Relaxed structures: I4/mmm Bi2O2Se(101) on P-3m1 SnSe2(0001)

2 cells of Bi2O2Se(101) on 4 of SnSe2(0001), with [010] along [11-20]; the film is strained by +3.6% and −1.3% in the plane and −0.5% along its normal. The learned potential PET-MAD placed the film on the substrate, for up to three pairs of terminations. DFT then relaxed up to 6 Å on each side of the interface, with the rest of the substrate held and the rest of the film rigid, and the same atoms of each slab alone.

The strained slab of I4/mmm Bi2O2Se(101) alone (24 Bi, 24 O and 12 Se atoms), relaxed in r2SCAN+rVV10:
60
Lattice="3.8345 0 0 0 13.2831 0 0 0 33.6" pbc="T T F"
Bi 3.15 3.793 6.493
Bi 1.232 10.435 6.494
O 1.232 2.524 6.691
O 3.149 9.166 6.691
Se 1.231 5.705 7.583
Se 3.148 12.347 7.583
O 3.151 2.913 8.485
O 1.233 9.554 8.486
Bi 1.234 1.747 8.717
Bi 3.15 8.389 8.717
Bi 3.16 4.748 10.06
Bi 1.241 11.39 10.06
O 1.233 3.397 10.348
O 3.15 10.039 10.348
Se 3.148 0.288 11.302
Se 1.23 6.93 11.302
O 3.152 4.011 12.202
O 1.235 10.652 12.202
Bi 1.238 2.787 12.604
Bi 3.155 9.429 12.604
Bi 3.156 5.845 13.634
Bi 1.239 12.487 13.634
O 1.236 4.601 14.038
O 3.153 11.243 14.038
Se 3.148 1.579 14.959
Se 1.231 8.221 14.959
O 3.152 5.229 15.885
O 1.235 11.87 15.885
Bi 1.238 4.005 16.287
Bi 3.155 10.647 16.287
Bi 1.239 0.422 17.317
Bi 3.156 7.063 17.317
O 1.236 5.82 17.72
O 3.153 12.461 17.72
Se 3.148 2.798 18.641
Se 1.231 9.439 18.641
O 3.152 6.447 19.568
O 1.235 13.089 19.568
Bi 1.238 5.224 19.97
Bi 3.155 11.865 19.97
Bi 1.239 1.64 20.999
Bi 3.156 8.282 20.999
O 3.153 0.397 21.403
O 1.236 7.038 21.403
Se 3.148 4.016 22.324
Se 1.231 10.658 22.324
O 1.236 0.985 23.247
O 3.153 7.627 23.247
Bi 1.246 6.297 23.547
Bi 3.164 12.939 23.547
Bi 1.235 2.667 24.872
Bi 3.152 9.308 24.872
O 3.154 1.466 25.095
O 1.237 8.108 25.095
Se 3.163 5.289 25.97
Se 1.246 11.931 25.97
O 1.235 1.852 26.901
O 3.152 8.493 26.901
Bi 3.137 0.583 27.084
Bi 1.22 7.225 27.084
